Relaxed structures from a DFT study of C on S's site in free-standing monolayer WSSe (Janus 2H)

They can include metastable forms and reference structures, such as a clean host or a free molecule. Learned potentials proposed many of the starting structures, and made any amorphous part.

A slab (CS35Se36W36, charge -1, net moment 1 μB), relaxed in HSE06:
108
Lattice="19.3317 0 0 -9.6658 16.7417 0 0 0 19" pbc="T T F"
Se 0.001 1.859 7.786
Se 3.235 1.858 7.942
Se 16.096 1.857 7.942
Se -1.615 4.663 7.942
Se 1.616 4.663 7.942
Se -8.046 15.801 7.941
Se 8.046 15.8 7.942
Se 6.449 1.858 7.98
Se 9.666 1.86 7.993
Se 12.883 1.858 7.981
Se 4.838 4.653 7.977
Se 8.057 4.65 7.993
Se 11.276 4.65 7.993
Se 14.495 4.653 7.978
Se -3.223 7.445 7.981
Se 3.223 7.446 7.981
Se 6.445 7.442 7.993
Se 9.666 7.441 7.998
Se 12.887 7.442 7.994
Se 0 7.45 7.97
Se -4.833 10.231 7.993
Se -1.611 10.234 7.99
Se 1.611 10.234 7.99
Se 4.833 10.231 7.993
Se 8.054 10.23 7.994
Se 11.278 10.23 7.993
Se -6.439 13.018 7.981
Se -3.219 13.019 7.989
Se 0 13.021 7.992
Se 3.219 13.02 7.99
Se 6.439 13.017 7.981
Se 9.666 13.016 7.977
Se -4.825 15.807 7.969
Se -1.608 15.81 7.989
Se 1.608 15.81 7.99
Se 4.824 15.806 7.971
W 3.219 0.002 9.642
W 16.113 0.001 9.643
W 0 0.069 9.596
W -1.55 2.754 9.595
W 1.55 2.755 9.597
W 0 5.577 9.643
W 6.44 -0.001 9.674
W 9.666 -0.001 9.684
W 12.891 -0.001 9.675
W 4.827 2.789 9.658
W 8.051 2.787 9.683
W 11.281 2.787 9.683
W 14.506 2.788 9.659
W -3.217 5.575 9.659
W 3.218 5.576 9.658
W 6.441 5.579 9.68
W 9.666 5.579 9.688
W 12.891 5.579 9.681
W -4.828 8.369 9.683
W -1.609 8.368 9.675
W 1.609 8.368 9.675
W 4.829 8.369 9.683
W 8.054 8.371 9.688
W 11.278 8.372 9.688
W -6.443 11.165 9.683
W -3.221 11.161 9.684
W 0 11.161 9.684
W 3.221 11.161 9.685
W 6.443 11.165 9.684
W 9.666 11.165 9.681
W -8.056 13.957 9.658
W -4.834 13.955 9.674
W -1.611 13.951 9.684
W 1.611 13.951 9.684
W 4.834 13.954 9.675
W 8.056 13.957 9.659
C 0.001 1.86 10.572
S 3.168 1.864 11.158
S 6.426 1.859 11.2
S 9.666 1.859 11.209
S 12.905 1.859 11.2
S 16.166 1.864 11.159
S -1.587 4.6 11.158
S 1.587 4.601 11.158
S 4.817 4.641 11.191
S 8.05 4.647 11.21
S 11.282 4.647 11.21
S 14.515 4.641 11.192
S -3.212 7.426 11.2
S 0 7.421 11.191
S 3.212 7.426 11.2
S 6.439 7.437 11.21
S 9.666 7.44 11.214
S 12.894 7.438 11.21
S -4.832 10.231 11.209
S -1.61 10.225 11.207
S 1.61 10.225 11.208
S 4.832 10.231 11.21
S 8.055 10.237 11.21
S 11.277 10.237 11.21
S -6.451 13.037 11.2
S -3.226 13.025 11.207
S 0 13.021 11.21
S 3.226 13.025 11.208
S 6.451 13.037 11.201
S 9.666 13.04 11.192
S -4.85 15.822 11.19
S -1.617 15.814 11.207
S 1.616 15.813 11.207
S 4.85 15.821 11.191
S -8.085 15.857 11.157
S 8.086 15.857 11.158

A slab (CS35Se36W36, charge -2), relaxed in r2SCAN+rVV10:
108
Lattice="19.4011 0 0 -9.7005 16.8018 0 0 0 19" pbc="T T F"
Se 0 1.866 7.756
Se 3.235 1.875 7.974
Se 6.468 1.863 8.004
Se 9.701 1.864 8.017
Se 12.934 1.863 8.003
Se 16.167 1.874 7.973
Se -1.623 4.663 7.973
Se 1.626 4.663 7.973
Se 4.86 4.671 7.999
Se 8.087 4.665 8.015
Se 11.316 4.665 8.015
Se 14.543 4.671 7.999
Se -3.23 7.469 8.003
Se 0.001 7.46 7.999
Se 3.231 7.469 8.002
Se 6.468 7.47 8.014
Se 9.701 7.467 8.019
Se 12.935 7.469 8.014
Se -4.848 10.268 8.017
Se -1.615 10.267 8.016
Se 1.616 10.267 8.016
Se 4.849 10.268 8.016
Se 8.082 10.266 8.014
Se 11.32 10.266 8.015
Se -6.463 13.069 8.003
Se -3.232 13.069 8.017
Se 0 13.068 8.019
Se 3.233 13.069 8.016
Se 6.464 13.069 8.002
Se 9.701 13.058 7.999
Se -8.089 15.864 7.974
Se -4.855 15.871 8.001
Se -1.617 15.867 8.017
Se 1.618 15.867 8.016
Se 4.855 15.871 7.999
Se 8.091 15.863 7.973
W 0 0.121 9.639
W -1.511 2.738 9.639
W 1.509 2.738 9.64
W 3.22 0.008 9.678
W 6.46 0 9.706
W 12.942 0 9.705
W 16.181 0.007 9.676
W 4.856 2.809 9.69
W 8.079 2.794 9.71
W 11.323 2.794 9.71
W 14.547 2.808 9.689
W 0.001 5.584 9.677
W 3.245 5.6 9.689
W 6.468 5.6 9.707
W 9.701 5.597 9.713
W 12.935 5.6 9.707
W 16.159 5.599 9.689
W -4.842 8.399 9.709
W -1.612 8.393 9.705
W 1.614 8.393 9.705
W 4.844 8.399 9.709
W 8.082 8.402 9.713
W 11.32 8.402 9.713
W -6.464 11.208 9.71
W -3.232 11.201 9.713
W 0.001 11.2 9.714
W 3.233 11.201 9.712
W 6.465 11.207 9.709
W 9.701 11.201 9.707
W -4.854 14.008 9.706
W -1.617 14.001 9.715
W 1.618 14.001 9.714
W 4.855 14.007 9.704
W 8.089 13.993 9.689
W 11.313 13.993 9.69
W 0.001 16.8 9.713
C -0.001 1.866 10.648
S 3.177 1.886 11.193
S 6.451 1.866 11.237
S 9.701 1.865 11.24
S 12.951 1.865 11.235
S 16.225 1.884 11.192
S -1.603 4.608 11.192
S 1.606 4.608 11.192
S 4.845 4.663 11.225
S 8.081 4.663 11.239
S 11.322 4.662 11.239
S 14.559 4.662 11.224
S 0.001 7.438 11.225
S -3.224 7.453 11.235
S 3.225 7.453 11.235
S 6.463 7.466 11.239
S 9.701 7.467 11.241
S 12.94 7.466 11.239
S -4.848 10.268 11.24
S -1.615 10.259 11.24
S 1.616 10.26 11.239
S 4.85 10.268 11.239
S 8.083 10.272 11.239
S 11.32 10.272 11.239
S -6.474 13.082 11.236
S -3.238 13.072 11.24
S 0.001 13.067 11.244
S 3.24 13.072 11.239
S 6.475 13.082 11.235
S 9.701 13.076 11.225
S -8.128 15.908 11.193
S -4.875 15.883 11.227
S -1.623 15.87 11.241
S 1.625 15.87 11.24
S 4.876 15.882 11.225
S 8.128 15.908 11.192

A slab (CS35Se36W36, charge -2), relaxed in HSE06:
108
Lattice="19.3317 0 0 -9.6658 16.7417 0 0 0 19" pbc="T T F"
Se 0 1.86 7.762
Se 3.222 1.868 7.977
Se 6.444 1.857 8.005
Se 9.666 1.858 8.018
Se 12.888 1.857 8.005
Se 16.109 1.867 7.976
Se -1.617 4.647 7.976
Se 1.619 4.646 7.977
Se 8.058 4.649 8.016
Se 11.275 4.649 8.016
Se 4.843 4.656 8.001
Se 14.49 4.656 8.001
Se -3.219 7.442 8.005
Se 0.001 7.434 8.003
Se 3.22 7.442 8.005
Se 6.444 7.444 8.016
Se 9.666 7.441 8.02
Se 12.889 7.443 8.016
Se -4.83 10.232 8.018
Se -1.609 10.23 8.019
Se 1.61 10.23 8.019
Se 4.831 10.232 8.018
Se 8.053 10.229 8.016
Se 11.28 10.229 8.016
Se -6.441 13.023 8.005
Se -3.221 13.023 8.019
Se 0 13.021 8.021
Se 3.222 13.023 8.019
Se 6.442 13.023 8.005
Se 9.666 13.01 8.001
Se -8.061 15.808 7.977
Se -4.838 15.815 8.003
Se -1.612 15.811 8.019
Se 1.612 15.811 8.019
Se 4.839 15.814 8.003
Se 8.062 15.807 7.977
W 0 0.122 9.638
W -1.507 2.73 9.636
W 1.505 2.729 9.638
W 3.209 0.008 9.676
W 6.436 0.001 9.703
W 9.666 -0.001 9.711
W 12.896 0 9.703
W 16.123 0.007 9.676
W 4.838 2.802 9.687
W 8.051 2.785 9.707
W 11.282 2.785 9.707
W 14.495 2.801 9.687
W 0.001 5.565 9.676
W 3.235 5.579 9.687
W 6.446 5.581 9.703
W 9.667 5.578 9.709
W 12.887 5.581 9.703
W 16.099 5.578 9.687
W -4.826 8.369 9.707
W -1.607 8.363 9.703
W 1.608 8.363 9.703
W 4.827 8.369 9.707
W 8.054 8.372 9.709
W 11.279 8.372 9.709
W -6.441 11.167 9.707
W -3.221 11.162 9.711
W 0 11.16 9.712
W 3.221 11.162 9.711
W 6.442 11.167 9.707
W 9.666 11.16 9.703
W 8.063 13.942 9.687
W 11.27 13.942 9.687
W -4.837 13.958 9.703
W -1.611 13.952 9.712
W 1.612 13.952 9.712
W 4.838 13.958 9.703
C -0.001 1.86 10.645
S 3.166 1.881 11.188
S 6.428 1.861 11.229
S 9.666 1.859 11.233
S 12.904 1.86 11.229
S 16.167 1.879 11.187
S -1.599 4.591 11.187
S 1.601 4.591 11.187
S 4.829 4.648 11.219
S 8.052 4.647 11.232
S 11.28 4.647 11.232
S 14.505 4.647 11.219
S -3.214 7.426 11.229
S 0 7.412 11.22
S 3.215 7.427 11.229
S 6.44 7.44 11.232
S 9.666 7.441 11.234
S 12.893 7.44 11.232
S -4.832 10.231 11.233
S -1.61 10.223 11.234
S 1.61 10.223 11.234
S 4.833 10.231 11.233
S 8.054 10.235 11.232
S 11.279 10.235 11.232
S -6.452 13.035 11.229
S -3.228 13.026 11.234
S 0 13.021 11.238
S 3.228 13.026 11.234
S 6.453 13.035 11.229
S 9.666 13.027 11.219
S -4.858 15.826 11.22
S -1.618 15.814 11.234
S 1.618 15.814 11.234
S 4.858 15.826 11.22
S -8.1 15.85 11.188
S 8.101 15.85 11.187

A slab (CS35Se36W36), relaxed in HSE06:
108
Lattice="19.3317 0 0 -9.6658 16.7417 0 0 0 19" pbc="T T F"
Se 0 1.86 7.804
Se 3.249 1.851 7.924
Se 16.083 1.851 7.924
Se -1.616 4.679 7.924
Se 1.617 4.679 7.924
Se 0 7.462 7.946
Se -8.033 15.792 7.924
Se -4.814 15.801 7.946
Se 4.814 15.801 7.946
Se 8.033 15.792 7.924
Se 6.456 1.858 7.96
Se 9.666 1.861 7.97
Se 12.876 1.858 7.96
Se 4.835 4.652 7.961
Se 8.056 4.652 7.973
Se 11.276 4.652 7.973
Se 14.496 4.652 7.961
Se 6.446 7.441 7.973
Se 9.666 7.441 7.978
Se 12.886 7.441 7.973
Se -3.226 7.452 7.96
Se 3.227 7.452 7.96
Se -4.834 10.23 7.97
Se -1.612 10.237 7.963
Se 1.612 10.237 7.963
Se 4.834 10.23 7.97
Se 8.056 10.229 7.973
Se 11.276 10.229 7.973
Se -6.436 13.012 7.96
Se -3.217 13.017 7.963
Se 0 13.021 7.965
Se 3.217 13.017 7.963
Se 6.436 13.011 7.96
Se 9.666 13.018 7.961
Se -1.605 15.809 7.963
Se 1.605 15.809 7.963
W 0 0.028 9.578
W -1.586 2.776 9.578
W 1.587 2.776 9.579
W 4.83 2.78 9.641
W 14.502 2.78 9.641
W -3.212 5.582 9.641
W 0 5.59 9.624
W 3.212 5.583 9.641
W -8.048 13.959 9.641
W 8.048 13.959 9.641
W -6.436 16.737 9.624
W 6.436 16.737 9.624
W 9.666 -0.001 9.661
W 8.054 2.789 9.663
W 11.278 2.789 9.663
W 6.44 5.578 9.663
W 9.666 5.579 9.669
W 12.892 5.578 9.663
W -4.831 8.37 9.663
W -1.61 8.374 9.652
W 1.61 8.374 9.652
W 4.831 8.37 9.663
W 8.054 8.371 9.669
W 11.278 8.371 9.669
W -6.443 11.162 9.663
W -3.221 11.161 9.661
W 0 11.162 9.658
W 3.221 11.161 9.661
W 6.443 11.162 9.663
W 9.666 11.166 9.663
W 4.829 13.95 9.651
W -4.829 13.95 9.652
W -1.61 13.951 9.659
W 1.61 13.951 9.658
W -3.219 16.739 9.652
W 3.219 16.739 9.652
C 0 1.86 10.44
S 3.183 1.852 11.14
S 16.149 1.852 11.139
S -1.585 4.62 11.139
S 1.585 4.621 11.139
S -8.068 15.849 11.14
S 8.068 15.849 11.139
S 6.434 1.855 11.179
S 9.666 1.858 11.189
S 12.898 1.855 11.179
S 4.815 4.64 11.173
S 8.05 4.648 11.192
S 11.282 4.648 11.192
S 14.517 4.64 11.173
S -3.213 7.434 11.179
S 0 7.435 11.17
S 3.213 7.434 11.179
S 6.439 7.437 11.192
S 9.666 7.441 11.196
S 12.893 7.437 11.192
S -4.831 10.232 11.189
S -1.609 10.229 11.184
S 1.61 10.229 11.184
S 4.831 10.232 11.189
S 8.055 10.237 11.192
S 11.277 10.237 11.192
S -6.445 13.032 11.179
S -3.222 13.023 11.184
S 0 13.021 11.186
S 3.223 13.023 11.184
S 6.445 13.032 11.179
S 9.666 13.042 11.173
S -4.838 15.814 11.17
S -1.613 15.811 11.184
S 1.613 15.811 11.184
S 4.838 15.814 11.17

A slab (CS35Se36W36, charge -1, net moment 1 μB), relaxed in HSE06:
108
Lattice="19.3317 0 0 -9.6658 16.7417 0 0 0 19" pbc="T T F"
Se 0 1.86 7.787
Se 3.235 1.858 7.942
Se 16.096 1.858 7.941
Se -1.616 4.663 7.941
Se 1.616 4.663 7.942
Se -8.046 15.801 7.942
Se 8.046 15.801 7.942
Se 6.449 1.858 7.98
Se 9.666 1.86 7.992
Se 12.883 1.858 7.98
Se 4.837 4.653 7.977
Se 8.056 4.65 7.993
Se 11.275 4.65 7.993
Se 14.494 4.653 7.977
Se -3.223 7.446 7.98
Se 0 7.45 7.969
Se 3.223 7.446 7.98
Se 6.445 7.442 7.993
Se 9.666 7.441 7.997
Se 12.887 7.442 7.993
Se -4.833 10.231 7.992
Se -1.611 10.234 7.988
Se 1.611 10.234 7.988
Se 4.833 10.231 7.992
Se 8.054 10.23 7.993
Se 11.278 10.23 7.993
Se -6.44 13.018 7.98
Se -3.219 13.019 7.988
Se 0 13.021 7.991
Se 3.219 13.019 7.988
Se 6.44 13.018 7.98
Se 9.666 13.016 7.977
Se -4.825 15.807 7.969
Se -1.608 15.81 7.988
Se 1.608 15.81 7.988
Se 4.825 15.807 7.969
W 3.219 0.002 9.642
W 16.113 0.002 9.642
W 0 0.07 9.596
W -1.55 2.755 9.596
W 1.55 2.755 9.596
W 0 5.576 9.642
W 6.441 -0.001 9.674
W 9.666 -0.001 9.683
W 12.891 -0.001 9.674
W 4.827 2.788 9.658
W 8.051 2.787 9.683
W 11.281 2.787 9.683
W 14.505 2.788 9.658
W -3.217 5.576 9.658
W 3.217 5.576 9.658
W 6.441 5.579 9.68
W 9.666 5.579 9.688
W 12.891 5.579 9.681
W -4.829 8.369 9.683
W -1.609 8.368 9.674
W 1.609 8.368 9.674
W 4.829 8.369 9.683
W 8.053 8.372 9.688
W 11.278 8.372 9.688
W -6.443 11.166 9.683
W -3.221 11.161 9.683
W 0 11.161 9.683
W 3.221 11.161 9.683
W 6.443 11.166 9.683
W 9.666 11.164 9.681
W -8.056 13.957 9.658
W -4.834 13.954 9.674
W -1.611 13.951 9.683
W 1.611 13.951 9.683
W 4.834 13.954 9.674
W 8.056 13.957 9.658
C 0 1.86 10.572
S 3.167 1.864 11.158
S 6.427 1.858 11.2
S 9.666 1.859 11.209
S 12.905 1.858 11.2
S 16.165 1.864 11.158
S -1.586 4.601 11.158
S 1.587 4.601 11.158
S 4.817 4.641 11.192
S 8.05 4.647 11.21
S 11.282 4.647 11.21
S 14.515 4.641 11.192
S -3.212 7.426 11.199
S 0 7.421 11.19
S 3.212 7.426 11.199
S 6.438 7.438 11.21
S 9.666 7.441 11.213
S 12.894 7.438 11.21
S -4.832 10.231 11.209
S -1.61 10.225 11.206
S 1.61 10.225 11.206
S 4.832 10.231 11.209
S 8.055 10.237 11.21
S 11.277 10.237 11.21
S -6.451 13.037 11.2
S -3.226 13.025 11.206
S 0 13.021 11.209
S 3.226 13.025 11.206
S 6.451 13.037 11.2
S 9.666 13.04 11.192
S -4.85 15.821 11.19
S -1.616 15.813 11.206
S 1.616 15.813 11.206
S 4.85 15.821 11.19
S -8.086 15.857 11.158
S 8.086 15.857 11.158

A slab (CS35Se36W36, charge +2), relaxed in rev-vdW-DF2:
108
Lattice="19.4273 0 0 -9.7137 16.8245 0 0 0 19" pbc="T T F"
Se -0.004 1.867 7.791
Se 3.265 1.854 7.903
Se 6.487 1.868 7.928
Se 9.715 1.872 7.93
Se 12.938 1.869 7.928
Se 16.155 1.865 7.883
Se -1.622 4.683 7.917
Se 1.619 4.703 7.905
Se 4.863 4.677 7.928
Se 8.1 4.675 7.936
Se 11.329 4.679 7.937
Se 14.567 4.682 7.935
Se -3.244 7.482 7.942
Se -0.003 7.501 7.918
Se 3.243 7.488 7.929
Se 6.479 7.482 7.937
Se 9.719 7.481 7.94
Se 12.952 7.48 7.945
Se -4.855 10.283 7.938
Se -1.622 10.283 7.936
Se 1.616 10.287 7.931
Se 4.86 10.281 7.93
Se 8.097 10.276 7.938
Se 11.335 10.281 7.945
Se -6.475 13.078 7.942
Se -3.238 13.082 7.936
Se -0.001 13.085 7.927
Se 3.232 13.078 7.924
Se 6.469 13.074 7.928
Se 9.719 13.079 7.935
Se -8.088 15.882 7.916
Se -4.839 15.876 7.919
Se -1.615 15.885 7.931
Se 1.609 15.888 7.923
Se 4.841 15.88 7.914
Se 8.074 15.863 7.884
W 6.479 0 9.644
W 9.712 0.004 9.646
W 16.196 0.005 9.608
W 19.388 0.017 9.587
W 1.617 2.801 9.595
W 4.853 2.8 9.635
W 8.097 2.8 9.65
W 14.573 2.804 9.633
W 17.803 2.76 9.588
W -3.22 5.599 9.648
W 0.003 5.631 9.63
W 3.232 5.606 9.635
W 1.621 8.414 9.644
W -0.003 11.223 9.65
W 3.24 11.213 9.647
W -8.093 14.041 9.648
W -1.615 14.015 9.65
W 1.619 14.021 9.643
W 4.846 14.017 9.638
W 8.095 14.023 9.634
W -6.456 16.817 9.629
W 3.23 16.817 9.638
W 11.331 2.805 9.65
W 6.479 5.61 9.65
W 9.712 5.613 9.657
W 12.948 5.604 9.655
W -4.858 8.422 9.661
W -1.62 8.409 9.651
W 4.855 8.416 9.65
W 8.098 8.408 9.657
W 11.334 8.413 9.663
W -6.468 11.21 9.661
W -3.238 11.216 9.656
W 6.475 11.215 9.651
W 9.708 11.216 9.656
W -4.859 14.021 9.651
C 0.043 1.897 10.431
S 3.215 1.86 11.166
S 6.468 1.87 11.187
S 9.715 1.869 11.196
S 12.955 1.859 11.18
S 16.209 1.857 11.161
S -1.587 4.628 11.155
S 1.599 4.658 11.166
S 4.853 4.671 11.183
S 8.093 4.668 11.196
S 11.33 4.672 11.2
S 14.579 4.665 11.187
S -3.236 7.472 11.194
S 0.006 7.481 11.192
S 3.234 7.471 11.188
S 6.47 7.479 11.197
S 9.716 7.479 11.206
S 12.955 7.472 11.203
S -4.85 10.286 11.209
S -1.615 10.279 11.196
S 1.616 10.284 11.191
S 4.857 10.283 11.196
S 8.092 10.28 11.2
S 11.33 10.287 11.203
S -6.479 13.09 11.194
S -3.238 13.09 11.196
S 0.007 13.09 11.196
S 3.236 13.085 11.189
S 6.469 13.094 11.18
S 9.711 13.098 11.188
S -8.118 15.941 11.154
S -4.852 15.894 11.191
S -1.618 15.886 11.19
S 1.617 15.889 11.189
S 4.871 15.898 11.17
S 8.095 15.914 11.16

A slab (CS35Se36W36, charge +1, net moment 1 μB), relaxed in rev-vdW-DF2:
108
Lattice="19.4273 0 0 -9.7137 16.8245 0 0 0 19" pbc="T T F"
Se -0.001 1.869 7.786
Se 3.265 1.858 7.911
Se 6.488 1.868 7.94
Se 9.714 1.872 7.946
Se 12.939 1.868 7.939
Se 16.16 1.862 7.901
Se -1.622 4.691 7.919
Se 1.621 4.699 7.915
Se 4.861 4.676 7.941
Se 14.569 4.678 7.943
Se -3.243 7.486 7.946
Se -0.001 7.499 7.929
Se 3.242 7.488 7.942
Se -4.857 10.282 7.95
Se -1.621 10.285 7.946
Se 1.618 10.287 7.944
Se 4.859 10.282 7.947
Se -6.471 13.077 7.945
Se -3.236 13.082 7.945
Se 0 13.085 7.943
Se 3.233 13.08 7.94
Se 6.468 13.076 7.94
Se 9.716 13.082 7.943
Se -8.081 15.877 7.916
Se -4.839 15.878 7.928
Se -1.614 15.886 7.943
Se 1.611 15.887 7.94
Se 4.84 15.88 7.926
Se 8.075 15.869 7.902
Se 8.098 4.675 7.951
Se 11.33 4.677 7.95
Se 6.478 7.48 7.951
Se 9.716 7.48 7.955
Se 12.951 7.479 7.954
Se 8.096 10.279 7.951
Se 11.333 10.281 7.954
W -0.016 0.03 9.59
W 16.187 -0.001 9.624
W 1.601 2.789 9.597
W 4.854 2.799 9.645
W 14.572 2.799 9.642
W 17.823 2.772 9.592
W 0.002 5.626 9.636
W 3.23 5.608 9.646
W -8.09 14.034 9.649
W 8.091 14.027 9.644
W -6.462 16.819 9.633
W 9.713 0.002 9.66
W 8.095 2.802 9.663
W 11.333 2.804 9.663
W -3.224 5.606 9.65
W 6.475 5.607 9.663
W 9.713 5.611 9.669
W 12.952 5.605 9.665
W -4.856 8.416 9.668
W -1.619 8.412 9.658
W 1.619 8.415 9.656
W 4.855 8.415 9.664
W 8.096 8.411 9.67
W 11.334 8.413 9.671
W -6.473 11.215 9.668
W -3.237 11.216 9.664
W -0.001 11.22 9.661
W 3.238 11.215 9.661
W 6.476 11.217 9.664
W 9.712 11.219 9.665
W -4.856 14.021 9.657
W -1.617 14.017 9.661
W 1.619 14.02 9.658
W 4.851 14.019 9.652
W -3.234 16.822 9.654
W 3.233 16.819 9.651
C 0.016 1.885 10.46
S 3.209 1.86 11.167
S 6.467 1.866 11.197
S 9.715 1.869 11.206
S 12.959 1.862 11.194
S 16.218 1.86 11.164
S -1.59 4.636 11.162
S 1.595 4.648 11.167
S 4.846 4.667 11.194
S 8.092 4.669 11.208
S 11.334 4.671 11.209
S 14.584 4.664 11.194
S -3.233 7.472 11.201
S 0.003 7.478 11.197
S 3.232 7.471 11.199
S 6.471 7.476 11.208
S 9.715 7.479 11.214
S 12.956 7.473 11.21
S -4.853 10.284 11.212
S -1.617 10.279 11.204
S 1.616 10.282 11.203
S 4.857 10.284 11.207
S 8.094 10.284 11.21
S 11.331 10.287 11.211
S -6.477 13.094 11.2
S -3.239 13.088 11.204
S 0.003 13.088 11.205
S 3.238 13.086 11.201
S 6.473 13.096 11.195
S 9.713 13.104 11.193
S -8.113 15.934 11.161
S -4.857 15.894 11.194
S -1.619 15.887 11.202
S 1.619 15.889 11.201
S 4.865 15.895 11.186
S 8.104 15.923 11.163

A slab (CS35Se36W36), relaxed in rev-vdW-DF2:
108
Lattice="19.4273 0 0 -9.7137 16.8245 0 0 0 19" pbc="T T F"
Se 0 1.869 7.781
Se 3.262 1.861 7.917
Se 6.487 1.867 7.949
Se 12.94 1.867 7.949
Se 16.165 1.861 7.917
Se -1.624 4.698 7.917
Se 1.623 4.698 7.917
Se 4.858 4.674 7.949
Se 14.569 4.675 7.95
Se -3.242 7.488 7.949
Se 0 7.498 7.934
Se 3.242 7.488 7.948
Se -6.468 13.077 7.948
Se 6.468 13.077 7.948
Se 9.714 13.084 7.949
Se -8.075 15.873 7.917
Se -4.839 15.88 7.934
Se 4.839 15.88 7.934
Se 8.076 15.874 7.917
Se 9.714 1.871 7.957
Se 8.096 4.675 7.961
Se 11.332 4.675 7.961
Se 6.477 7.478 7.96
Se 9.714 7.478 7.965
Se 12.95 7.478 7.961
Se -4.858 10.281 7.957
Se -1.62 10.288 7.951
Se 1.62 10.288 7.951
Se 4.858 10.281 7.957
Se 8.095 10.28 7.96
Se 11.332 10.28 7.96
Se -3.233 13.082 7.951
Se 0 13.086 7.952
Se 3.233 13.082 7.951
Se -1.613 15.888 7.951
Se 1.613 15.888 7.951
W 0 0.038 9.594
W -1.586 2.785 9.594
W 1.586 2.785 9.594
W 0 5.619 9.636
W -6.467 16.819 9.636
W 6.467 16.819 9.636
W 9.714 -0.001 9.67
W 4.854 2.795 9.651
W 8.094 2.803 9.672
W 11.334 2.803 9.672
W 14.573 2.795 9.652
W -3.228 5.61 9.652
W 3.228 5.61 9.651
W 6.472 5.606 9.672
W 9.714 5.607 9.678
W 12.956 5.606 9.672
W -4.855 8.412 9.672
W -1.618 8.416 9.661
W 1.618 8.416 9.661
W 4.855 8.412 9.672
W 8.094 8.413 9.678
W 11.333 8.413 9.678
W -6.475 11.218 9.672
W -3.237 11.217 9.67
W 0 11.218 9.667
W 3.237 11.217 9.669
W 6.475 11.218 9.672
W 9.714 11.221 9.672
W -8.088 14.028 9.651
W -4.853 14.02 9.661
W -1.618 14.02 9.667
W 1.618 14.02 9.667
W 4.853 14.02 9.661
W 8.088 14.028 9.651
W -3.235 16.821 9.661
W 3.235 16.821 9.661
C -0.001 1.87 10.478
S 3.199 1.862 11.166
S 6.467 1.864 11.204
S 9.714 1.867 11.213
S 12.961 1.864 11.204
S 16.228 1.862 11.166
S -1.593 4.643 11.166
S 1.593 4.643 11.165
S 4.84 4.664 11.198
S 8.09 4.671 11.215
S 11.337 4.671 11.216
S 14.587 4.664 11.199
S -3.229 7.472 11.204
S 0 7.473 11.196
S 3.229 7.472 11.204
S 6.471 7.475 11.215
S 9.714 7.478 11.219
S 12.956 7.475 11.216
S -4.855 10.283 11.213
S -1.617 10.281 11.209
S 1.617 10.281 11.209
S 4.855 10.283 11.213
S 8.095 10.287 11.215
S 11.332 10.287 11.215
S -6.476 13.096 11.204
S -3.238 13.088 11.209
S 0 13.086 11.21
S 3.238 13.087 11.209
S 6.476 13.096 11.204
S 9.714 13.106 11.198
S -8.108 15.927 11.165
S -4.86 15.892 11.196
S -1.62 15.889 11.209
S 1.621 15.889 11.209
S 4.861 15.892 11.196
S 8.108 15.927 11.165

A slab (CS35Se36W36, charge -1, net moment 1 μB), relaxed in rev-vdW-DF2:
108
Lattice="19.4273 0 0 -9.7137 16.8245 0 0 0 19" pbc="T T F"
Se 0.001 1.869 7.765
Se 3.25 1.869 7.933
Se 16.178 1.867 7.932
Se -1.623 4.684 7.933
Se 1.623 4.684 7.934
Se -8.087 15.881 7.932
Se 8.087 15.879 7.932
Se 6.48 1.867 7.966
Se 9.714 1.869 7.978
Se 12.947 1.867 7.966
Se 4.86 4.675 7.965
Se 8.096 4.673 7.979
Se 11.332 4.673 7.979
Se 14.567 4.675 7.965
Se -3.238 7.482 7.966
Se 0 7.485 7.956
Se 3.238 7.483 7.966
Se 6.476 7.479 7.978
Se 9.714 7.478 7.983
Se 12.952 7.479 7.979
Se -4.856 10.282 7.977
Se -1.619 10.284 7.973
Se 1.619 10.285 7.973
Se 4.856 10.282 7.977
Se 8.093 10.281 7.978
Se 11.333 10.281 7.978
Se -6.471 13.083 7.966
Se -3.235 13.084 7.973
Se 0 13.086 7.975
Se 3.235 13.084 7.973
Se 6.471 13.082 7.965
Se 9.713 13.082 7.964
Se -4.85 15.886 7.955
Se -1.617 15.888 7.973
Se 1.615 15.889 7.973
Se 4.849 15.885 7.955
W 0 0.076 9.611
W -1.553 2.765 9.611
W 1.552 2.766 9.614
W 3.236 0.002 9.652
W 6.473 -0.001 9.681
W 9.713 -0.001 9.689
W 16.191 0 9.652
W 4.854 2.802 9.669
W 8.091 2.8 9.69
W 11.336 2.801 9.69
W 14.575 2.801 9.668
W -3.233 5.606 9.669
W -0.001 5.606 9.654
W 3.234 5.607 9.668
W 6.472 5.606 9.688
W 9.714 5.606 9.694
W 12.955 5.606 9.688
W -4.852 8.411 9.689
W -1.616 8.411 9.681
W 1.616 8.411 9.681
W 4.852 8.411 9.689
W 8.093 8.413 9.694
W 11.335 8.413 9.694
W -6.475 11.221 9.689
W -3.236 11.217 9.689
W 0 11.217 9.688
W 3.237 11.217 9.689
W 6.474 11.221 9.689
W 9.713 11.22 9.688
W -8.094 14.025 9.667
W -4.856 14.024 9.681
W -1.619 14.02 9.688
W 1.618 14.02 9.688
W 4.857 14.023 9.681
W 8.093 14.024 9.667
W 3.24 16.823 9.681
C 0 1.869 10.584
S 3.187 1.873 11.184
S 6.461 1.866 11.224
S 9.714 1.867 11.231
S 12.967 1.866 11.223
S 16.242 1.872 11.183
S -1.596 4.626 11.183
S 1.596 4.627 11.183
S 4.842 4.665 11.215
S 8.09 4.67 11.232
S 11.338 4.67 11.232
S 14.586 4.664 11.216
S -3.227 7.466 11.223
S 0 7.461 11.215
S 3.228 7.467 11.223
S 6.47 7.475 11.231
S 9.714 7.478 11.235
S 12.957 7.475 11.232
S -4.855 10.283 11.23
S -1.617 10.277 11.228
S 1.617 10.278 11.228
S 4.855 10.283 11.23
S 8.094 10.288 11.231
S 11.333 10.288 11.231
S -6.48 13.1 11.222
S -3.241 13.089 11.228
S 0 13.086 11.23
S 3.241 13.09 11.228
S 6.48 13.1 11.223
S 9.713 13.103 11.215
S -8.124 15.933 11.182
S -4.872 15.899 11.214
S -1.624 15.891 11.228
S 1.623 15.891 11.228
S 4.871 15.898 11.214
S 8.123 15.932 11.182
